Relaxed crystal structures

Ca2Ge (Pnma), relaxed in r2SCANh:
{"group": "Pnma", "cell": {"a": 7.668, "b": 4.834, "c": 9.01}, "sites": [["Ca", "4c", 0.0188, 0.25, 0.1767], ["Ca", "4c", 0.1529, 0.25, 0.5752], ["Ge", "4c", 0.2541, 0.25, 0.8963]]}
